Relaxed point defects in GdMoO5 (P21/c)

Each is one defect in a periodic cell, named by the atoms that it adds and removes. Nearby atoms may have rearranged, and its site needn't be the most stable one. Unless it was free, the lattice is the bulk crystal's, which may come from another functional.

One interstitial H atom (Gd8HMo8O40, net moment 1 μB), relaxed in r2SCAN with the lattice free:
57
Lattice="-3.0378 -0.0634 6.1827 -7.5993 0.0491 -6.2667 15.939 -12.6154 0.2455" pbc="T T T"
Mo -4.964 -1.725 -5.436
Gd 8.331 -11.79 -4.298
O -5.975 -0.899 -4.188
Mo 4.21 -8.083 -3.827
O -2.14 -4.324 -3.718
O 2.65 -7.243 -3.449
O 6.452 -11.936 -3.08
O -3.429 -0.588 -3.026
O 0.277 -5.371 -2.606
O 5.112 -8.227 -2.353
Mo -1.254 -4.458 -2.237
O 9.002 -11.614 -1.91
O -6.068 -2.889 -1.864
Gd -5.297 -0.751 -1.799
O -0.837 -2.85 -1.72
O 2.097 -9.342 -1.322
Gd 1.553 -7.115 -1.344
O 7.521 -9.19 -1.166
Gd 6.635 -6.879 -1.115
O 3.019 -5.487 -0.923
O -2.22 -5.231 -0.937
Mo 7.99 -10.79 -0.663
O 1.625 -1.964 -0.567
O -3.653 -2.031 -0.511
O 5.404 -5.134 -0.389
O 6.548 -11.792 -0.179
O 11.951 -11.914 -0.004
O -0.366 -6.861 0.063
O 0.281 -5.688 0.095
O -1.306 -0.615 0.179
H 4.563 -8.513 0.346
O -6.561 -0.785 0.255
O 5.042 -7.681 0.459
O 3.702 -10.489 0.583
O 8.993 -10.599 0.741
Mo -2.652 -1.67 0.851
O 2.145 -7.378 1.049
O 7.43 -7.034 1.196
Gd 3.919 -5.667 1.234
O 3.105 -3.368 1.337
O -2.052 -3.221 1.417
Gd -1.567 -5.419 1.546
O 6.084 -9.7 1.934
O 11.443 -9.742 1.904
Gd 10.594 -11.9 1.984
O -3.83 -1.039 2.063
Mo 6.376 -8.016 2.333
O 0.143 -4.66 2.833
O -1.317 -0.752 2.839
O 4.993 -7.089 3.036
O 2.619 -5.589 3.29
O 8.899 -11.887 3.506
O 7.43 -8.162 3.715
Mo 1.312 -4.671 4.2
O 11.418 -11.6 4.286
Gd -3.014 -0.749 4.362
Mo 10.267 -10.946 5.508

One Mo vacancy (Gd16Mo15O80, net moment 2 μB), relaxed in r2SCAN:
111
Lattice="10.6475 0 0.0065 21.2949 12.5957 0.0131 15.123 0 12.4159" pbc="T T T"
O 10.339 5.612 0.055
O 30.72 11.796 0.422
O 25.386 11.881 0.358
O 8.888 1.959 0.581
O 14.349 2.028 0.587
Mo 29.258 10.813 0.872
O 18.138 5.339 1.045
O 12.879 5.431 0.999
Mo 23.963 10.946 1.021
O 11.354 3.086 1.444
Gd 19.788 7.041 1.379
Gd 14.465 7.122 1.359
O 19.091 9.246 1.461
O 24.427 9.358 1.575
Gd 10.653 0.934 1.712
Gd 5.34 0.724 1.831
O 16.672 2.961 1.77
Mo 11.801 4.608 2.177
O 28.294 11.611 2.16
O 22.816 11.765 2.171
Mo 17.176 4.529 2.333
O 21.458 8.277 2.589
O 26.799 8.25 2.631
O 21.022 5.538 2.846
O 15.742 5.509 2.862
O 25.327 11.86 3.077
O 14.196 0.669 3.249
O 8.871 0.699 3.279
O 30.824 12.132 3.257
O 23.813 7.014 3.387
O 12.807 4.244 3.536
O 18.537 6.978 3.453
O 18.228 4.233 3.69
O 11.546 1.312 3.963
Mo 27.744 7.936 4.05
Mo 22.42 8.047 4.015
O 16.72 0.929 4.149
O 20.882 3.088 4.317
O 22.92 9.645 4.486
Gd 34.193 11.908 4.561
O 28.189 9.499 4.661
Gd 28.932 11.731 4.694
O 15.1 3.271 4.779
O 10.987 2.189 4.885
Gd 19.818 5.498 4.941
Gd 24.973 5.511 4.894
O 26.637 7.151 5.243
O 21.222 7.364 5.196
Mo 15.598 1.695 5.346
O 30.652 10.367 5.508
O 25.066 10.597 5.835
O 14.158 0.76 6.009
O 23.717 7.113 6.044
O 8.793 0.103 6.24
O 23.12 5.751 6.193
O 29.184 6.891 6.213
O 18.022 5.497 6.37
O 38.082 11.835 6.494
O 32.881 12.075 6.556
O 16.574 2.02 6.729
Mo 31.354 11.104 6.946
O 20.524 5.311 7.219
O 25.668 5.308 7.207
Mo 36.754 10.816 7.214
Gd 21.964 7.263 7.538
Gd 27.351 7.001 7.581
O 26.638 9.212 7.638
O 32.003 9.57 7.577
O 18.881 2.982 7.863
O 23.942 3.026 7.865
Gd 18.207 0.675 7.974
Gd 12.966 0.708 8.087
Mo 19.34 4.574 8.388
Mo 24.571 4.564 8.443
O 35.582 11.466 8.45
O 30.403 11.552 8.486
O 28.952 8.297 8.847
O 34.298 8.326 8.874
O 23.212 5.609 9.029
O 28.562 5.539 9.058
O 38.091 11.731 9.114
O 16.238 0.517 9.214
O 33.01 12.108 9.498
O 21.858 0.914 9.576
O 26.016 6.978 9.581
O 31.348 7.074 9.559
O 25.576 4.225 9.807
O 20.31 4.292 9.798
Mo 29.932 8.029 10.253
Mo 35.278 7.979 10.263
O 18.841 0.942 10.355
O 24.335 1.028 10.426
Gd 36.473 11.787 10.713
Gd 41.77 11.813 10.665
O 35.808 9.534 10.849
O 30.407 9.607 10.816
O 22.607 3.323 11.045
O 28.012 3.334 11.02
Gd 27.268 5.545 11.07
Gd 32.535 5.558 11.071
O 28.75 7.332 11.437
Mo 23.078 1.717 11.534
O 34.123 7.253 11.451
Mo 17.84 1.765 11.6
O 32.759 10.537 11.881
O 38.12 10.661 12.028
O 16.383 0.8 12.125
O 21.702 0.7 12.195
O 31.253 7.1 12.215
O 36.621 7.007 12.289
O 30.689 5.721 12.366
